Relaxed structures from a DFT study of a recoiling Si atom in SiC (P63mc); 4H polytype, on one of the polytype's inequivalent sites, bonded to 4 C, 192-atom cell at 0 K, 54° from pointing at a bonded neighbour, on a line that passes 0.7 Å from the Si atom 4.3 Å ahead

They can include metastable forms, forms that only their symmetry keeps from distorting, and reference structures, such as a clean host or a free molecule. Many lattices were held, and may come from another functional. Learned potentials proposed many of the starting structures, and made any amorphous part.

A supercell after a recoil (96 C and 96 Si atoms), relaxed in r2SCAN:
192
Lattice="-9.2314 0 10.075 9.2314 0 10.075 9.2314 10.6595 0" pbc="T T T"
Si 9.192 10.517 0.11
C 6.115 5.13 1.908
C 7.664 7.889 1.915
C 1.509 2.508 2.013
C 3.055 5.155 2.018
C 9.169 10.517 1.995
Si 6.117 6.942 2.37
Si -0.043 1.634 2.629
Si 3.045 1.629 2.633
Si 1.474 4.302 2.592
Si 4.583 4.271 2.621
Si 7.6 9.64 2.616
Si 10.726 9.633 2.63
C 3.029 1.614 4.523
C -0.025 1.658 4.52
C 4.527 4.225 4.512
C 7.647 4.217 4.478
C 1.488 4.305 4.502
C 2.959 6.954 4.537
Si 6.115 6.956 4.534
C 9.26 7.022 4.486
C 10.742 9.63 4.532
C 7.679 9.715 4.51
C 4.534 9.669 4.57
Si -1.584 2.526 5.111
Si 1.507 2.541 5.139
Si 4.56 2.48 5.136
Si -0.051 5.183 5.124
Si 3.017 5.172 5.148
Si 6.103 10.535 5.138
Si 9.218 10.558 5.143
Si 6.08 4.931 5.241
Si 10.786 7.855 5.156
Si 7.849 8.007 5.232
Si 12.277 10.517 5.153
Si 4.358 7.952 5.265
C 8.77 5.404 6.767
C -1.569 2.517 7.005
C 1.514 2.541 7.034
C 4.582 2.526 7.01
C -0.044 5.192 7.012
C 2.998 5.176 7.043
C 1.485 7.847 7.048
C 3.04 10.523 7.037
C 6.107 10.549 7.027
C 9.209 10.515 7.034
C 12.283 10.549 7.047
C 15.34 10.542 7.043
C 7.667 2.545 7.061
C 5.983 5.128 7.106
C 10.762 7.848 7.064
C 4.525 7.874 7.119
C 7.653 7.957 7.096
Si -3.11 3.4 7.621
Si -0.037 3.423 7.641
Si -1.567 6.081 7.637
Si -1.565 0.746 7.658
Si 7.647 0.743 7.688
Si -4.659 0.761 7.66
Si 1.5 0.769 7.655
Si 4.58 0.802 7.691
Si 3.07 3.4 7.688
Si 6.076 3.378 7.745
Si 1.478 6.067 7.666
Si 4.494 6.074 7.693
Si 7.391 6.19 7.661
Si 9.222 8.749 7.726
Si 3.003 8.757 7.705
Si 6.086 8.798 7.681
Si 12.284 8.807 7.71
Si 9.274 3.219 7.776
Si 11.012 6.125 7.791
C 9.533 5.062 7.853
C 1.469 0.802 9.529
C -3.108 3.396 9.511
C -0.023 3.442 9.534
C -1.574 6.096 9.529
C 7.555 6.093 9.527
C 13.837 6.099 9.539
C -0.026 8.747 9.539
C 15.321 8.79 9.548
C -7.722 0.738 9.564
C -4.653 0.749 9.557
C -1.559 0.74 9.558
C 7.638 0.724 9.582
C 4.606 1.009 9.603
C 3.21 3.34 9.614
C 5.958 3.323 9.647
C 9.161 3.285 9.64
C 1.508 6.055 9.56
C 4.551 6.091 9.577
C 9.214 8.743 9.602
C 3.026 8.752 9.582
C 6.107 8.762 9.568
C 12.289 8.91 9.642
C 10.883 6.184 9.651
Si 9.21 5.199 9.866
Si -3.102 5.173 10.12
Si -1.576 7.892 10.128
Si -4.65 2.523 10.171
Si -1.559 2.519 10.156
Si 7.595 2.479 10.233
Si 10.735 2.498 10.219
Si 1.522 2.559 10.159
C 4.614 2.564 10.173
Si -0.045 5.207 10.172
Si 3.059 5.166 10.192
Si 6.067 5.171 10.199
Si 12.324 5.199 10.219
Si 1.503 7.849 10.181
Si 4.571 7.865 10.189
Si 7.641 7.854 10.189
Si 13.786 7.9 10.16
Si 3.042 10.52 10.194
Si 6.125 10.53 10.185
Si 9.223 10.526 10.197
Si 15.296 10.569 10.197
Si 3.055 0.149 10.254
Si 10.78 7.93 10.252
C 4.596 2.567 11.829
C -1.563 2.501 12.043
C 1.468 2.576 12.036
C 9.19 5.179 11.977
C 13.762 7.823 12.019
C -4.644 2.504 12.061
C 7.635 2.5 12.093
C -0.056 5.212 12.073
C 3.032 5.206 12.07
C 6.115 5.203 12.07
C 10.734 7.82 12.112
C 1.504 7.863 12.062
C 4.581 7.863 12.073
C 7.661 7.856 12.069
C 3.045 10.518 12.079
C 6.153 10.515 12.072
C 9.321 10.51 12.085
C 15.208 10.506 12.083
Si 3.045 1.645 12.417
Si 4.576 4.298 12.638
Si -3.099 1.627 12.693
Si -0.013 1.629 12.688
Si 6.065 1.64 12.655
Si -1.592 4.275 12.659
Si 1.497 4.327 12.689
Si 7.67 4.307 12.657
Si 9.182 6.923 12.673
Si 12.262 6.922 12.712
Si -0.045 7.008 12.668
Si 3.044 6.979 12.697
Si 6.119 6.975 12.699
Si 4.595 9.633 12.706
Si 7.711 9.624 12.705
Si 10.876 9.538 12.8
Si 13.637 9.534 12.776
C 3.033 1.617 14.451
C 4.572 4.279 14.542
C -3.108 1.628 14.595
C -0.028 1.613 14.586
C 6.093 1.644 14.557
C 1.489 4.316 14.596
C 7.653 4.298 14.564
C 3.067 6.969 14.593
C 6.108 6.967 14.594
C 9.157 6.955 14.582
C 4.584 9.633 14.601
C 7.657 9.631 14.599
C 10.718 9.609 14.661
Si -0.089 5.221 15.057
Si -1.553 2.485 15.224
Si 1.507 2.513 15.16
Si 4.558 2.509 15.16
Si 3.057 5.19 15.195
Si 6.117 5.178 15.182
Si 7.643 7.85 15.212
Si 10.673 7.828 15.236
Si 4.586 7.86 15.226
Si 6.118 10.519 15.223
Si 9.189 10.51 15.231
Si 12.241 10.552 15.218
C 1.549 2.478 17.064
C 4.572 2.519 17.067
C 3.147 5.183 17.075
C 6.145 5.184 17.074
C 4.577 7.877 17.124
C 7.646 7.866 17.102
C 9.188 10.528 17.118
Si 1.516 0.725 17.743
Si 3.059 3.413 17.727
Si 4.643 6.086 17.721
Si 9.187 8.746 17.733
Si 6.113 8.765 17.736
C 3.031 3.421 19.632

A supercell after a recoil (96 C and 96 Si atoms), relaxed in r2SCAN:
192
Lattice="-9.2314 0 10.075 9.2314 0 10.075 9.2314 10.6595 0" pbc="T T T"
Si 9.194 10.52 0.116
C 2.992 5.145 1.931
C 6.176 5.176 1.931
C 1.502 2.508 1.997
C 7.645 7.872 1.97
C 9.164 10.515 2.001
Si 4.59 4.304 2.497
Si 6.06 7.03 2.462
Si -0.044 1.628 2.622
Si 3.047 1.636 2.613
Si 1.485 4.28 2.601
Si 10.717 9.637 2.624
Si 7.56 9.655 2.604
Si 4.575 6.116 3.945
C -0.039 1.63 4.523
C 3.05 1.653 4.511
C 1.471 4.274 4.519
C 4.587 4.335 4.536
C 7.696 4.285 4.515
C 9.17 6.974 4.511
C 7.623 9.636 4.511
C 10.732 9.641 4.518
C 4.528 9.715 4.509
C 3.047 6.952 4.554
C 6.089 6.977 4.556
Si -1.583 2.524 5.131
Si 10.731 7.861 5.129
Si 9.183 10.514 5.142
Si 12.281 10.523 5.145
Si 6.078 10.55 5.106
Si 1.496 2.494 5.163
Si 4.588 2.497 5.152
Si -0.06 5.185 5.151
Si 7.668 7.886 5.161
Si 2.903 5.104 5.281
Si 6.261 5.114 5.275
Si 4.558 8.085 5.257
C -1.557 2.522 7.026
C 4.589 2.538 7.004
C 7.652 2.53 7.047
C -0.025 5.182 7.037
C 9.199 5.193 7.026
C 7.653 7.856 7.041
C 10.73 7.854 7.005
C 6.125 10.534 7.023
C 9.207 10.517 7.034
C 12.296 10.529 7.028
C 15.352 10.534 7.03
C 1.527 2.514 7.058
C 3.04 5.165 7.103
C 6.131 5.176 7.099
C 1.51 7.84 7.065
C 4.575 7.871 7.085
C 3.032 10.535 7.059
Si 10.745 6.082 7.644
Si 12.279 8.739 7.626
Si -1.56 0.747 7.667
Si 1.528 0.726 7.691
Si 7.662 0.746 7.678
Si -4.645 0.753 7.665
Si 4.596 0.789 7.686
Si -3.095 3.408 7.654
Si -0.016 3.401 7.676
Si 3.081 3.363 7.727
Si 6.098 3.372 7.72
Si 9.195 3.415 7.67
Si -1.569 6.08 7.651
Si 1.491 6.071 7.706
Si 4.583 6.085 7.696
Si 7.683 6.084 7.693
Si 9.206 8.746 7.664
Si 3.026 8.768 7.701
Si 6.134 8.77 7.685
C -3.078 3.396 9.545
C -1.553 6.085 9.539
C 10.733 6.077 9.533
C 13.825 6.068 9.53
C 12.28 8.738 9.475
C 15.338 8.785 9.532
C -7.726 0.747 9.573
C -4.634 0.737 9.56
C -1.535 0.736 9.568
C 1.559 0.714 9.592
C 7.675 0.748 9.558
C 4.63 0.975 9.566
C 3.236 3.309 9.637
C 5.963 3.323 9.631
C 0.035 3.397 9.57
C 9.165 3.413 9.559
C 1.531 6.046 9.581
C 4.586 6.084 9.572
C 7.649 6.052 9.57
C -0.025 8.739 9.56
C 3.041 8.744 9.58
C 6.13 8.743 9.569
C 9.199 8.733 9.551
Si -3.086 5.18 10.132
Si 12.269 5.177 10.128
Si 13.799 7.877 10.13
Si -4.632 2.515 10.157
Si -1.527 2.512 10.185
Si 1.597 2.475 10.218
C 4.605 2.539 10.181
Si 7.618 2.508 10.197
Si 10.724 2.521 10.18
Si 3.086 5.147 10.204
Si -0.018 5.177 10.188
Si 6.097 5.158 10.201
Si 9.199 5.184 10.184
Si 1.508 7.844 10.196
Si 7.665 7.847 10.191
Si -1.585 7.878 10.156
Si 4.586 7.862 10.194
Si 10.747 7.865 10.153
Si 3.048 10.526 10.191
Si 6.146 10.522 10.188
Si 9.249 10.505 10.205
Si 12.41 10.511 10.22
Si 15.33 10.588 10.191
C 4.631 2.595 11.856
C 10.687 7.799 12.044
C 13.734 7.97 11.982
C 15.258 10.556 12.045
C -4.632 2.508 12.051
C -1.53 2.507 12.078
C 1.567 2.479 12.089
C 7.67 2.53 12.072
C -0.011 5.181 12.075
C 3.051 5.199 12.074
C 6.134 5.216 12.072
C 9.186 5.17 12.072
C 1.495 7.856 12.076
C 4.582 7.861 12.073
C 7.665 7.857 12.074
C 3.043 10.519 12.076
C 6.152 10.517 12.074
C 9.287 10.499 12.089
Si 13.264 9.974 12.421
Si 12.26 6.971 12.534
Si 6.098 1.653 12.631
Si 4.599 4.3 12.642
Si -3.081 1.634 12.689
Si 0.027 1.607 12.709
Si 3.196 1.596 12.7
Si -1.545 4.292 12.673
Si 1.537 4.275 12.699
Si 7.653 4.297 12.694
Si 9.187 6.945 12.691
Si -0.053 6.97 12.687
Si 3.04 6.971 12.697
Si 6.127 6.979 12.697
Si 4.594 9.637 12.698
Si 7.712 9.631 12.705
Si 10.879 9.551 12.749
C -0.014 1.627 14.609
C -3.104 1.654 14.588
C 3.053 1.693 14.628
C 6.104 1.667 14.556
C 1.509 4.311 14.591
C 4.589 4.298 14.557
C 7.657 4.302 14.589
C 3.04 6.972 14.586
C 6.127 6.971 14.587
C 9.209 6.957 14.597
C 4.585 9.639 14.589
C 7.661 9.638 14.599
C 10.723 9.608 14.657
Si -1.551 2.501 15.23
Si 1.518 2.54 15.226
Si 4.584 2.542 15.221
Si -0.007 5.199 15.216
Si 3.056 5.188 15.196
Si 6.118 5.189 15.198
Si 4.586 7.857 15.206
Si 7.66 7.86 15.216
Si 6.121 10.522 15.22
Si 9.199 10.507 15.239
Si 12.257 10.561 15.233
Si 10.702 7.868 15.266
C 1.499 2.531 17.116
C 4.596 2.531 17.11
C 3.051 5.188 17.087
C 6.128 5.186 17.088
C 4.592 7.854 17.08
C 7.664 7.859 17.1
C 9.197 10.523 17.123
Si 3.049 3.41 17.726
Si 4.59 6.077 17.716
Si 9.194 8.747 17.749
Si 6.118 8.755 17.724
Si 1.499 0.757 17.756
C 3.045 3.396 19.616
